Relaxed crystal structures

Cu(OH)Br (I4/mmm), relaxed in r2SCAN+rVV10:
{"group": "I4/mmm", "cell": {"a": 4.425, "c": 10.229}, "sites": [["Cu", "4d", 0, 0.5, 0.25], ["O", "4e", 0, 0, 0.2385], ["H", "4e", 0, 0, 0.1433], ["Br", "4c", 0, 0.5, 0]]}

Cu(OH)Br (P21/c), relaxed in r2SCAN+rVV10:
{"group": "P2_1/c", "cell": {"a": 6.428, "b": 6.698, "c": 5.661, "beta": 114.67}, "sites": [["Cu", "4e", 0.0246, 0.1144, 0.2469], ["Br", "4e", 0.3205, 0.0814, 0.6856], ["O", "4e", 0.1065, 0.8532, 0.1504], ["H", "4e", 0.2728, 0.838, 0.2283]]}

Cu(OH)Br (P21/c), relaxed in r2SCAN+rVV10:
{"group": "P2_1/c", "cell": {"a": 6.002, "b": 6.219, "c": 6.38, "beta": 99.62}, "sites": [["Cu", "4e", -0.005, 0.1314, 0.2301], ["Br", "4e", 0.2974, 0.1088, 0.6682], ["O", "4e", 0.1339, 0.8738, 0.1497], ["H", "4e", 0.2977, 0.8777, 0.1872]]}

Cu(OH)Br (P41212), relaxed in r2SCAN+rVV10:
{"group": "P4_12_12", "cell": {"a": 6.266, "c": 12.029}, "sites": [["Cu", "8b", 0.2492, 0.0224, 0.1223], ["Br", "8b", 0.5591, 0.2708, 0.1154], ["O", "8b", 0.0855, 0.2737, 0.0997], ["H", "8b", 0.9491, 0.2729, 0.1377]]}

Cu(OH)Br (P-1), relaxed in r2SCAN+rVV10:
{"group": "P-1", "cell": {"a": 6.592, "b": 6.35, "c": 3.662, "alpha": 63.43, "beta": 103.84, "gamma": 123.57}, "sites": [["Cu", "2i", -0.0228, 0.2043, 0.053], ["O", "2i", 0.1643, 0.0217, 0.2741], ["H", "2i", 0.3395, 0.1434, 0.2406], ["Br", "2i", 0.2843, 0.6075, 0.2209]]}

Cu(OH)Br (P21/c), relaxed in r2SCAN+rVV10:
{"group": "P2_1/c", "cell": {"a": 5.504, "b": 6.026, "c": 7.261, "beta": 91.89}, "sites": [["Cu", "2a", 0, 0, 0], ["Cu", "2c", 0, 0, 0.5], ["O", "4e", 0.2041, 0.2496, 0.9975], ["H", "4e", 0.3189, 0.249, 0.1018], ["Br", "4e", 0.2554, 0.8176, 0.2522]]}

Cu(OH)Br (Pbca), relaxed in r2SCAN+rVV10:
{"group": "Pbca", "cell": {"a": 11.863, "b": 6.237, "c": 6.341}, "sites": [["Cu", "8c", -0.0023, 0.1321, 0.2318], ["Br", "8c", 0.1479, 0.1062, 0.6143], ["O", "8c", 0.0666, 0.8751, 0.1299], ["H", "8c", 0.1482, 0.8789, 0.1439]]}

Cu(OH)Br (P-1), relaxed in r2SCAN+rVV10:
{"group": "P-1", "cell": {"a": 5.785, "b": 6.209, "c": 3.664, "alpha": 64.25, "beta": 88.44, "gamma": 94.05}, "sites": [["Cu", "1a", 0, 0, 0], ["Cu", "1c", 0, 0.5, 0], ["O", "2i", 0.1415, 0.2069, 0.2082], ["H", "2i", 0.3088, 0.2317, 0.1528], ["Br", "2i", 0.3007, 0.7127, 0.2275]]}

Cu(OH)Br (Pbca), relaxed in r2SCAN+rVV10:
{"group": "Pbca", "cell": {"a": 11.826, "b": 6.715, "c": 5.626}, "sites": [["Cu", "8c", 0.013, 0.1132, 0.2377], ["Br", "8c", 0.1592, 0.078, 0.5379], ["O", "8c", 0.0517, 0.8525, 0.1002], ["H", "8c", 0.1335, 0.8343, 0.0955]]}

Cu(OH)Br (P21/c), relaxed in HSE06+D3:
{"group": "P2_1/c", "cell": {"a": 5.96, "b": 6.228, "c": 6.389, "beta": 100.09}, "sites": [["Cu", "4e", -0.0048, 0.1297, 0.2312], ["Br", "4e", 0.2984, 0.1107, 0.6698], ["O", "4e", 0.1354, 0.873, 0.1538], ["H", "4e", 0.2999, 0.8763, 0.1894]]}

Cu(OH)Br (P21/c), relaxed in HSE06+D3:
{"group": "P2_1/c", "cell": {"a": 6.349, "b": 6.683, "c": 5.656, "beta": 114.26}, "sites": [["Cu", "4e", 0.026, 0.1151, 0.2447], ["Br", "4e", 0.3216, 0.0836, 0.6839], ["O", "4e", 0.1088, 0.8528, 0.1498], ["H", "4e", 0.2756, 0.8381, 0.2244]]}
